Relaxed surfaces of CsS8Ta68 (Cmmm)

Miller indices refer to the conventional cell with roughly a = 4.7 Å, b = 130.3 Å, c = 4.7 Å. A slab's termination, or an adsorbate's site, needn't be the most stable one. Unless it was free, the lattice is the bulk crystal's, which may come from another functional.

A (010) slab (1 Cs, 8 S and 68 Ta atoms), relaxed in r2SCAN:
77
Lattice="4.6775 0 0 0 4.6777 0 0 0 78.8793" pbc="T T F"
S 0 0 8.199
S 2.339 2.339 8.199
Ta 2.339 0 9.234
Ta 0 2.339 9.235
Ta 0 0 10.912
Ta 2.339 2.339 10.912
Ta 2.339 0 12.509
Ta 0 2.339 12.509
Ta 0 0 14.187
Ta 2.339 2.339 14.187
Ta 2.339 0 15.833
Ta 0 2.339 15.833
Ta 0 0 17.472
Ta 2.339 2.339 17.472
Ta 2.339 0 19.131
Ta 0 2.339 19.13
Ta 0 0 20.777
Ta 2.339 2.339 20.777
Ta 2.339 0 22.432
Ta 0 2.339 22.432
Ta 0 0 24.085
Ta 2.339 2.339 24.085
Ta 2.339 0 25.73
Ta 0 2.339 25.73
Ta 0 0 27.389
Ta 2.339 2.339 27.389
Ta 2.339 0 29.026
Ta 0 2.339 29.028
Ta 0 0 30.677
Ta 2.339 2.339 30.677
Ta 2.339 0 32.354
Ta 0 2.339 32.357
Ta 0 0 33.95
Ta 2.339 2.339 33.95
Ta 2.339 0 35.618
Ta 0 2.339 35.585
S 0 0 36.686
S 2.339 2.339 36.686
Cs 0 2.339 39.44
S 0 0 42.193
S 2.339 2.339 42.193
Ta 2.339 0 43.262
Ta 0 2.339 43.294
Ta 0 0 44.93
Ta 2.339 2.339 44.93
Ta 2.339 0 46.526
Ta 0 2.339 46.522
Ta 0 0 48.202
Ta 2.339 2.339 48.202
Ta 2.339 0 49.854
Ta 0 2.339 49.852
Ta 0 0 51.49
Ta 2.339 2.339 51.49
Ta 2.339 0 53.149
Ta 0 2.339 53.149
Ta 0 0 54.795
Ta 2.339 2.339 54.795
Ta 2.339 0 56.447
Ta 0 2.339 56.448
Ta 0 0 58.102
Ta 2.339 2.339 58.102
Ta 2.339 0 59.748
Ta 0 2.339 59.749
Ta 0 0 61.407
Ta 2.339 2.339 61.407
Ta 2.339 0 63.046
Ta 0 2.339 63.046
Ta 0 0 64.692
Ta 2.339 2.339 64.692
Ta 2.339 0 66.37
Ta 0 2.339 66.37
Ta 0 0 67.968
Ta 2.339 2.339 67.968
Ta 2.339 0 69.645
Ta 0 2.339 69.645
S 0 0 70.681
S 2.339 2.339 70.681

A (001) slab (3 Cs, 24 S and 204 Ta atoms), relaxed in r2SCAN with the first 77 atoms held:
231
Lattice="4.6777 0 0 -2.3388 65.143 0 0 0 28.0738" pbc="T T F"
Cs 0 0 12.868
S 2.339 2.752 12.868
Ta 0 3.854 12.868
Ta 2.339 5.491 12.868
Ta 0 7.086 12.868
Ta 2.339 8.764 12.868
Ta 0 10.415 12.868
Ta 2.339 12.049 12.868
Ta 0 13.705 12.868
Ta 2.339 15.358 12.868
Ta 0 17.012 12.868
Ta 2.339 18.67 12.868
Ta 0 20.324 12.868
Ta 2.339 21.976 12.868
Ta 0 23.614 12.868
Ta 2.339 25.263 12.868
Ta 0 26.936 12.868
Ta 2.339 28.54 12.868
Ta 0 30.238 12.868
S 2.339 31.25 12.868
S 0 33.893 12.868
Ta 2.339 34.905 12.868
Ta 0 36.603 12.868
Ta 2.339 38.207 12.868
Ta 0 39.88 12.868
Ta 2.339 41.529 12.868
Ta 0 43.167 12.868
Ta 2.339 44.819 12.868
Ta 0 46.473 12.868
Ta 2.339 48.131 12.868
Ta 0 49.785 12.868
Ta 2.339 51.438 12.868
Ta 0 53.094 12.868
Ta 2.339 54.728 12.868
Ta 0 56.379 12.868
Ta 2.339 58.057 12.868
Ta 0 59.652 12.868
Ta 2.339 61.289 12.868
S 0 62.391 12.868
S 0 2.752 15.206
Ta 2.339 3.823 15.206
Ta 0 5.491 15.206
Ta 2.339 7.089 15.206
Ta 0 8.764 15.206
Ta 2.339 10.417 15.206
Ta 0 12.049 15.206
Ta 2.339 13.705 15.206
Ta 0 15.358 15.206
Ta 2.339 17.011 15.206
Ta 0 18.67 15.206
Ta 2.339 20.323 15.206
Ta 0 21.976 15.206
Ta 2.339 23.614 15.206
Ta 0 25.263 15.206
Ta 2.339 26.936 15.206
Ta 0 28.54 15.206
Ta 2.339 30.238 15.206
S 0 31.25 15.206
S 2.339 33.893 15.206
Ta 0 34.905 15.206
Ta 2.339 36.603 15.206
Ta 0 38.207 15.206
Ta 2.339 39.88 15.206
Ta 0 41.529 15.206
Ta 2.339 43.167 15.206
Ta 0 44.819 15.206
Ta 2.339 46.473 15.206
Ta 0 48.132 15.206
Ta 2.339 49.785 15.206
Ta 0 51.438 15.206
Ta 2.339 53.094 15.206
Ta 0 54.726 15.206
Ta 2.339 56.379 15.206
Ta 0 58.054 15.206
Ta 2.339 59.652 15.206
Ta 0 61.32 15.206
S 2.339 62.391 15.206
S 2.339 3.182 7.937
S 2.339 30.757 7.911
S 0 34.386 7.911
S 0 61.96 7.937
Cs 0 0 8.023
Ta 2.339 5.733 8.176
Ta 2.339 28.269 8.186
Ta 0 36.874 8.186
Ta 0 59.41 8.176
Ta 0 4.115 8.34
Ta 0 7.183 8.288
Ta 2.339 8.865 8.292
Ta 0 10.457 8.293
Ta 2.339 12.077 8.302
Ta 0 13.748 8.293
Ta 2.339 15.355 8.291
Ta 0 17.01 8.298
Ta 2.339 18.666 8.291
Ta 0 20.275 8.293
Ta 2.339 21.944 8.302
Ta 0 23.556 8.294
Ta 2.339 25.152 8.3
Ta 0 26.827 8.294
Ta 0 29.939 8.341
Ta 2.339 35.204 8.341
Ta 2.339 38.316 8.294
Ta 0 39.991 8.3
Ta 2.339 41.587 8.294
Ta 0 43.199 8.302
Ta 2.339 44.868 8.293
Ta 0 46.477 8.291
Ta 2.339 48.133 8.298
Ta 0 49.788 8.291
Ta 2.339 51.395 8.293
Ta 0 53.066 8.302
Ta 2.339 54.686 8.293
Ta 0 56.278 8.292
Ta 2.339 57.96 8.288
Ta 2.339 61.028 8.34
S 0 2.768 10.51
Ta 2.339 3.843 10.49
Ta 0 5.547 10.544
Ta 0 8.795 10.548
Ta 0 12.08 10.537
Ta 2.339 13.72 10.54
Ta 0 15.369 10.539
Ta 2.339 17.011 10.531
Ta 0 18.654 10.539
Ta 2.339 20.302 10.539
Ta 0 21.942 10.538
Ta 0 28.478 10.545
Ta 2.339 30.197 10.511
S 0 31.213 10.496
S 2.339 33.93 10.496
Ta 0 34.946 10.511
Ta 2.339 36.665 10.545
Ta 2.339 43.201 10.538
Ta 0 44.841 10.539
Ta 2.339 46.489 10.539
Ta 0 48.132 10.531
Ta 2.339 49.774 10.539
Ta 0 51.423 10.54
Ta 2.339 53.063 10.537
Ta 2.339 56.348 10.548
Ta 2.339 59.596 10.544
Ta 0 61.3 10.49
S 2.339 62.375 10.51
Ta 2.339 7.161 10.556
Ta 2.339 10.445 10.558
Ta 2.339 23.578 10.561
Ta 0 25.217 10.551
Ta 2.339 26.855 10.568
Ta 0 38.288 10.568
Ta 2.339 39.926 10.551
Ta 0 41.564 10.561
Ta 0 54.698 10.558
Ta 0 57.982 10.556
Ta 2.339 5.569 17.53
Ta 0 7.178 17.512
Ta 2.339 8.811 17.523
Ta 0 10.452 17.513
Ta 2.339 12.086 17.536
Ta 0 13.725 17.533
Ta 2.339 15.371 17.535
Ta 0 17.014 17.543
Ta 2.339 18.656 17.535
Ta 0 20.303 17.534
Ta 2.339 21.942 17.535
Ta 0 23.579 17.512
Ta 2.339 25.217 17.522
Ta 0 26.854 17.505
Ta 2.339 28.478 17.529
Ta 0 36.665 17.529
Ta 2.339 38.289 17.505
Ta 0 39.926 17.522
Ta 2.339 41.564 17.512
Ta 0 43.201 17.535
Ta 2.339 44.84 17.534
Ta 0 46.487 17.535
Ta 2.339 48.129 17.543
Ta 0 49.772 17.535
Ta 2.339 51.418 17.533
Ta 0 53.057 17.536
Ta 2.339 54.691 17.513
Ta 0 56.332 17.523
Ta 2.339 57.965 17.512
Ta 0 59.574 17.53
S 2.339 2.793 17.578
Ta 0 3.893 17.565
Ta 0 30.197 17.563
S 2.339 31.213 17.578
S 0 33.93 17.578
Ta 2.339 34.946 17.563
Ta 2.339 61.25 17.565
S 0 62.35 17.578
Cs 0 0 18.71
Ta 2.339 4.15 19.739
Ta 2.339 29.939 19.732
Ta 0 35.204 19.732
Ta 0 60.993 19.739
Ta 2.339 7.222 19.792
Ta 0 8.894 19.789
Ta 2.339 10.477 19.786
Ta 0 12.088 19.775
Ta 2.339 13.756 19.784
Ta 0 15.359 19.783
Ta 2.339 17.014 19.776
Ta 0 18.67 19.783
Ta 2.339 20.276 19.781
Ta 0 21.946 19.772
Ta 2.339 23.557 19.78
Ta 0 25.151 19.774
Ta 2.339 26.827 19.779
Ta 0 38.316 19.779
Ta 2.339 39.992 19.774
Ta 0 41.586 19.78
Ta 2.339 43.197 19.772
Ta 0 44.867 19.781
Ta 2.339 46.473 19.783
Ta 0 48.129 19.776
Ta 2.339 49.784 19.783
Ta 0 51.387 19.784
Ta 2.339 53.055 19.775
Ta 0 54.666 19.786
Ta 2.339 56.249 19.789
Ta 0 57.921 19.792
Ta 0 5.786 19.907
Ta 0 28.269 19.888
Ta 2.339 36.874 19.888
Ta 2.339 59.357 19.907
S 0 3.268 20.132
S 2.339 61.875 20.132
S 0 30.757 20.162
S 2.339 34.386 20.162

A (021) slab (3 Cs, 24 S and 204 Ta atoms), relaxed in r2SCAN with the first 87 atoms held:
231
Lattice="4.6777 0 0 -2.3388 65.3107 0 0 0 30.1871" pbc="T T F"
Ta 2.339 3.646 12.487
Ta 0 36.509 12.472
S 0 2.578 12.564
Ta 2.339 34.815 12.594
S 0 33.806 12.666
Ta 0 30.16 12.928
S 2.339 31.169 12.855
Ta 2.339 28.467 13.05
Ta 0 61.33 13.035
S 2.339 62.398 12.958
Ta 0 26.867 13.164
Ta 2.339 59.666 13.154
Ta 2.339 25.198 13.284
Ta 0 58.072 13.269
Ta 0 23.554 13.402
Ta 2.339 56.402 13.389
Ta 2.339 21.92 13.52
Ta 0 54.753 13.507
Ta 0 20.272 13.638
Ta 2.339 53.125 13.624
Ta 0 51.474 13.742
Ta 2.339 18.622 13.756
Ta 0 16.968 13.875
Ta 2.339 49.825 13.861
Ta 2.339 15.319 13.994
Ta 0 48.176 13.979
Ta 0 13.669 14.112
Ta 2.339 46.521 14.098
Ta 2.339 12.018 14.231
Ta 0 44.872 14.216
Ta 0 10.389 14.348
Ta 2.339 43.223 14.335
Ta 2.339 8.741 14.466
Ta 0 41.59 14.452
Ta 0 7.068 14.586
Ta 2.339 39.945 14.57
Ta 2.339 5.477 14.7
Ta 0 38.276 14.69
Ta 0 3.844 14.818
Ta 2.339 36.676 14.805
S 2.339 2.745 14.896
Ta 0 34.983 14.926
S 2.339 33.974 14.999
Cs 0 0 15.094
S 0 31.337 15.188
Ta 2.339 30.328 15.261
S 0 62.566 15.291
Ta 0 28.634 15.382
Ta 2.339 61.466 15.37
Ta 2.339 27.035 15.497
Ta 0 59.834 15.487
Ta 0 25.366 15.617
Ta 2.339 58.243 15.601
Ta 2.339 23.721 15.735
Ta 0 56.569 15.721
Ta 2.339 54.922 15.84
Ta 0 22.087 15.852
Ta 2.339 20.439 15.971
Ta 0 53.292 15.957
Ta 0 18.79 16.089
Ta 2.339 51.641 16.075
Ta 2.339 17.135 16.208
Ta 0 49.992 16.194
Ta 0 15.486 16.326
Ta 2.339 48.343 16.312
Ta 2.339 13.837 16.445
Ta 0 46.689 16.431
Ta 2.339 45.039 16.549
Ta 0 12.186 16.563
Ta 2.339 10.558 16.68
Ta 0 43.391 16.667
Ta 0 8.909 16.799
Ta 2.339 41.757 16.785
Ta 2.339 7.238 16.919
Ta 0 40.112 16.903
Ta 0 5.644 17.033
Ta 2.339 38.444 17.023
Ta 0 36.844 17.138
S 0 2.913 17.229
Ta 2.339 3.981 17.152
S 0 34.141 17.332
Ta 2.339 35.15 17.259
S 2.339 31.504 17.521
Ta 0 30.495 17.593
S 2.339 62.733 17.623
Ta 2.339 28.802 17.715
Ta 0 61.665 17.7
S 2.339 30.294 7.949
S 2.339 61.553 8.096
Ta 2.339 27.836 8.394
Ta 0 29.511 8.434
Ta 2.339 59.049 8.489
Ta 0 60.698 8.541
Ta 0 26.413 8.608
Ta 2.339 24.746 8.734
Ta 0 57.623 8.704
Ta 0 23.16 8.843
Ta 2.339 55.951 8.827
Ta 0 54.369 8.943
Ta 2.339 21.555 8.967
Ta 0 19.89 9.079
Ta 2.339 52.762 9.07
Ta 2.339 18.287 9.192
Ta 0 51.095 9.181
Ta 0 16.637 9.317
Ta 2.339 49.494 9.296
Ta 2.339 14.986 9.429
Ta 0 47.841 9.423
Ta 0 13.383 9.546
Ta 2.339 46.187 9.536
Ta 2.339 11.716 9.675
Ta 0 44.578 9.655
Ta 0 10.099 9.784
Ta 2.339 42.907 9.784
Ta 2.339 8.508 9.897
Ta 0 41.295 9.895
Cs 2.339 65.045 9.902
S 2.339 2.824 9.967
Ta 2.339 5.379 10.014
Ta 0 6.829 10.017
S 2.339 34.048 10.028
Ta 2.339 39.687 10.019
Ta 2.339 36.55 10.128
Ta 0 38.005 10.134
Ta 0 3.773 10.303
Ta 0 34.874 10.401
S 0 30.955 10.491
Ta 2.339 29.933 10.582
S 0 62.2 10.605
Ta 0 28.229 10.737
Ta 2.339 61.094 10.685
Ta 0 59.427 10.843
Ta 2.339 26.613 10.878
Ta 0 24.98 10.979
Ta 2.339 57.822 10.974
Ta 2.339 23.349 11.106
Ta 0 56.193 11.079
Ta 0 21.716 11.2
Ta 2.339 54.555 11.207
Ta 2.339 20.081 11.317
Ta 0 52.923 11.302
Ta 0 18.438 11.435
Ta 2.339 51.287 11.422
Ta 2.339 16.799 11.545
Ta 0 49.643 11.538
Ta 2.339 48.003 11.648
Ta 0 15.161 11.67
Ta 2.339 13.517 11.789
Ta 0 46.364 11.774
Ta 0 11.881 11.903
Ta 2.339 44.719 11.891
Ta 2.339 10.251 12.041
Ta 0 43.081 12.009
Ta 0 8.604 12.15
Ta 2.339 41.443 12.148
Ta 2.339 6.975 12.279
Ta 0 39.801 12.253
Ta 0 5.361 12.386
Ta 2.339 38.16 12.389
Ta 0 27.151 17.798
Ta 2.339 59.95 17.801
Ta 2.339 25.509 17.934
Ta 0 58.336 17.908
Ta 0 23.868 18.039
Ta 2.339 56.707 18.037
Ta 0 55.06 18.146
Ta 2.339 22.23 18.178
Ta 0 20.592 18.296
Ta 2.339 53.429 18.284
Ta 2.339 18.947 18.413
Ta 0 51.794 18.398
Ta 0 17.307 18.539
Ta 2.339 50.149 18.517
Ta 2.339 15.668 18.649
Ta 0 48.512 18.642
Ta 0 14.024 18.765
Ta 2.339 46.872 18.752
Ta 2.339 12.387 18.886
Ta 0 45.23 18.87
Ta 0 10.756 18.98
Ta 2.339 43.594 18.987
Ta 2.339 9.118 19.108
Ta 0 41.962 19.081
Ta 0 7.488 19.213
Ta 2.339 40.331 19.208
Ta 2.339 5.884 19.345
Ta 0 38.698 19.309
Ta 2.339 37.082 19.45
Ta 0 4.216 19.502
S 2.339 3.111 19.582
Ta 0 35.378 19.605
S 2.339 34.356 19.696
Ta 2.339 30.437 19.786
Ta 2.339 61.537 19.885
Ta 2.339 27.306 20.053
Ta 0 28.761 20.059
Ta 0 25.623 20.168
S 0 31.263 20.159
Ta 2.339 58.482 20.17
Ta 0 59.932 20.173
S 0 62.487 20.22
Cs 0 0.265 20.285
Ta 2.339 24.016 20.292
Ta 0 56.802 20.29
Ta 0 22.403 20.403
Ta 2.339 55.212 20.403
Ta 2.339 20.733 20.532
Ta 0 53.594 20.512
Ta 2.339 51.928 20.641
Ta 0 19.123 20.651
Ta 2.339 17.469 20.764
Ta 0 50.325 20.758
Ta 0 15.817 20.891
Ta 2.339 48.673 20.87
Ta 2.339 14.215 21.006
Ta 0 47.024 20.995
Ta 0 12.549 21.117
Ta 2.339 45.421 21.108
Ta 2.339 10.941 21.244
Ta 0 43.755 21.22
Ta 2.339 42.151 21.344
Ta 0 9.359 21.36
Ta 2.339 7.688 21.483
Ta 0 40.565 21.453
Ta 2.339 4.613 21.646
Ta 2.339 38.897 21.579
Ta 0 6.261 21.698
Ta 2.339 35.8 21.753
Ta 0 37.475 21.793
S 0 3.758 22.091
S 0 35.017 22.239

A (110) slab (3 Cs, 24 S and 204 Ta atoms), relaxed in r2SCAN with the first 87 atoms held:
231
Lattice="4.6775 0 0 0 65.1849 0 0 0 30.2065" pbc="T T F"
Ta 0 56.343 12.451
Ta 2.339 58.017 12.512
Ta 0 59.613 12.569
Ta 2.339 61.28 12.629
S 0 62.351 12.667
S 0 2.666 12.865
Ta 2.339 3.737 12.903
Ta 0 5.404 12.963
Ta 2.339 7.001 13.02
Ta 0 8.674 13.08
Ta 2.339 10.326 13.14
Ta 0 11.958 13.198
Ta 2.339 13.612 13.258
Ta 0 15.264 13.317
Ta 2.339 16.916 13.376
Ta 0 18.574 13.436
Ta 2.339 20.226 13.495
Ta 0 21.878 13.554
Ta 2.339 23.515 13.613
Ta 0 25.163 13.672
Ta 2.339 26.835 13.732
Ta 0 28.438 13.79
Ta 2.339 30.135 13.851
S 0 31.146 13.887
S 2.339 33.788 13.982
Ta 0 34.799 14.018
Ta 2.339 36.495 14.079
Ta 0 38.098 14.137
Ta 2.339 39.77 14.197
Ta 0 41.418 14.256
Ta 2.339 43.055 14.315
Ta 0 44.706 14.374
Ta 2.339 46.359 14.433
Ta 0 48.017 14.493
Ta 2.339 49.669 14.552
Ta 0 51.321 14.612
Ta 2.339 52.976 14.671
Ta 0 54.609 14.73
Ta 2.339 56.259 14.789
Ta 0 57.935 14.849
Ta 2.339 59.53 14.906
Ta 0 61.165 14.965
S 2.339 62.267 15.004
Cs 0 65.017 15.103
S 2.339 2.583 15.202
Ta 0 3.684 15.242
Ta 2.339 5.32 15.3
Ta 0 6.914 15.357
Ta 2.339 8.591 15.418
Ta 0 10.241 15.477
Ta 2.339 11.874 15.536
Ta 0 13.528 15.595
Ta 2.339 15.18 15.654
Ta 0 16.833 15.714
Ta 2.339 18.49 15.773
Ta 0 20.143 15.832
Ta 2.339 21.794 15.892
Ta 0 23.431 15.951
Ta 2.339 25.079 16.01
Ta 0 26.751 16.07
Ta 2.339 28.354 16.127
Ta 0 30.051 16.188
S 2.339 31.062 16.224
S 0 33.704 16.319
Ta 2.339 34.715 16.356
Ta 0 36.412 16.417
Ta 2.339 38.014 16.474
Ta 0 39.686 16.534
Ta 2.339 41.334 16.593
Ta 0 42.971 16.652
Ta 2.339 44.623 16.711
Ta 0 46.275 16.771
Ta 2.339 47.933 16.83
Ta 0 49.585 16.89
Ta 2.339 51.237 16.949
Ta 0 52.892 17.008
Ta 2.339 54.523 17.067
Ta 0 56.175 17.126
Ta 2.339 57.849 17.186
Ta 0 59.446 17.244
Ta 2.339 61.112 17.303
S 0 62.183 17.342
S 0 2.499 17.539
Ta 2.339 3.569 17.578
Ta 0 5.236 17.638
Ta 2.339 6.833 17.695
Ta 0 8.507 17.755
S 0 3.336 7.976
Ta 0 5.852 8.279
Ta 2.339 4.208 8.39
Ta 2.339 7.286 8.442
Ta 0 8.961 8.505
Ta 2.339 10.545 8.564
Ta 0 12.156 8.634
Ta 2.339 13.824 8.685
Ta 0 15.427 8.743
Ta 2.339 17.081 8.81
Ta 0 18.737 8.862
Ta 2.339 20.342 8.921
S 0 30.83 8.917
Ta 0 22.01 8.99
Ta 2.339 23.62 9.04
S 2.339 34.459 9.047
Ta 0 25.214 9.103
Ta 0 28.333 9.102
Ta 2.339 26.889 9.158
Ta 2.339 29.997 9.317
Ta 2.339 36.936 9.411
Ta 0 35.261 9.506
Ta 0 38.373 9.571
Ta 2.339 40.047 9.636
Ta 0 41.642 9.688
Ta 2.339 43.253 9.753
Ta 0 44.922 9.806
Ta 2.339 46.533 9.862
Ta 0 48.189 9.929
Cs 0 65.124 9.853
Ta 2.339 49.844 9.982
Ta 0 51.457 10.044
Ta 2.339 53.131 10.115
S 2.339 62.058 10.078
Ta 0 54.757 10.161
Ta 2.339 56.364 10.218
Ta 2.339 59.507 10.19
Ta 0 58.049 10.262
Ta 0 61.126 10.429
S 2.339 2.781 10.506
Ta 0 3.889 10.546
Ta 2.339 5.56 10.644
Ta 0 7.168 10.718
Ta 2.339 8.8 10.765
Ta 0 10.441 10.834
Ta 2.339 12.074 10.87
Ta 0 13.713 10.932
Ta 2.339 15.36 10.989
Ta 0 17.002 11.041
Ta 2.339 18.644 11.108
Ta 0 20.289 11.168
Ta 2.339 21.927 11.226
Ta 0 23.562 11.307
Ta 2.339 25.199 11.356
Ta 0 26.835 11.432
Ta 2.339 28.458 11.467
Ta 0 30.177 11.494
S 2.339 31.193 11.516
S 0 33.911 11.614
Ta 2.339 34.925 11.665
Ta 0 36.642 11.761
Ta 2.339 38.263 11.842
Ta 0 39.9 11.884
Ta 2.339 41.538 11.952
Ta 0 43.174 11.988
Ta 2.339 44.813 12.047
Ta 0 46.461 12.106
Ta 2.339 48.105 12.158
Ta 0 49.746 12.225
Ta 2.339 51.396 12.284
Ta 0 53.043 12.339
Ta 2.339 54.684 12.417
Ta 2.339 10.165 17.79
Ta 0 11.806 17.868
Ta 2.339 13.453 17.923
Ta 0 15.103 17.982
Ta 2.339 16.745 18.049
Ta 0 18.389 18.101
Ta 2.339 20.036 18.16
Ta 0 21.675 18.218
Ta 2.339 23.312 18.254
Ta 0 24.949 18.323
Ta 2.339 26.586 18.364
Ta 0 28.207 18.446
Ta 2.339 29.924 18.542
S 0 30.939 18.593
S 2.339 33.657 18.69
Ta 0 34.672 18.712
Ta 2.339 36.391 18.74
Ta 0 38.014 18.775
Ta 2.339 39.65 18.85
Ta 0 41.288 18.899
Ta 2.339 42.922 18.98
Ta 0 44.56 19.039
Ta 2.339 46.206 19.098
Ta 0 47.848 19.166
Ta 2.339 49.49 19.217
Ta 0 51.137 19.274
Ta 2.339 52.775 19.336
Ta 0 54.408 19.372
Ta 2.339 56.049 19.441
Ta 0 57.681 19.489
Ta 2.339 59.289 19.562
Ta 0 60.961 19.66
S 2.339 62.069 19.701
Ta 0 3.723 19.777
Ta 0 6.8 19.945
Ta 2.339 5.343 20.017
Ta 2.339 8.486 19.989
Ta 0 10.092 20.045
S 2.339 2.792 20.129
Ta 2.339 11.719 20.091
Ta 0 13.392 20.162
Ta 2.339 15.005 20.225
Ta 0 16.66 20.278
Ta 2.339 18.316 20.344
Ta 0 19.927 20.401
Cs 0 64.91 20.353
Ta 2.339 21.596 20.453
Ta 0 23.207 20.518
Ta 2.339 24.802 20.57
Ta 0 26.477 20.636
Ta 0 29.589 20.701
Ta 2.339 27.913 20.796
Ta 2.339 34.852 20.89
Ta 2.339 37.96 21.048
Ta 0 36.516 21.105
Ta 0 39.636 21.103
S 2.339 30.391 21.159
Ta 2.339 41.229 21.166
Ta 0 42.839 21.217
S 0 34.019 21.29
Ta 2.339 44.507 21.285
Ta 0 46.113 21.344
Ta 2.339 47.768 21.396
Ta 0 49.422 21.463
Ta 2.339 51.025 21.521
Ta 0 52.694 21.573
Ta 2.339 54.305 21.643
Ta 0 55.889 21.702
Ta 2.339 57.563 21.764
Ta 2.339 60.642 21.817
Ta 0 58.997 21.928
S 0 61.514 22.231
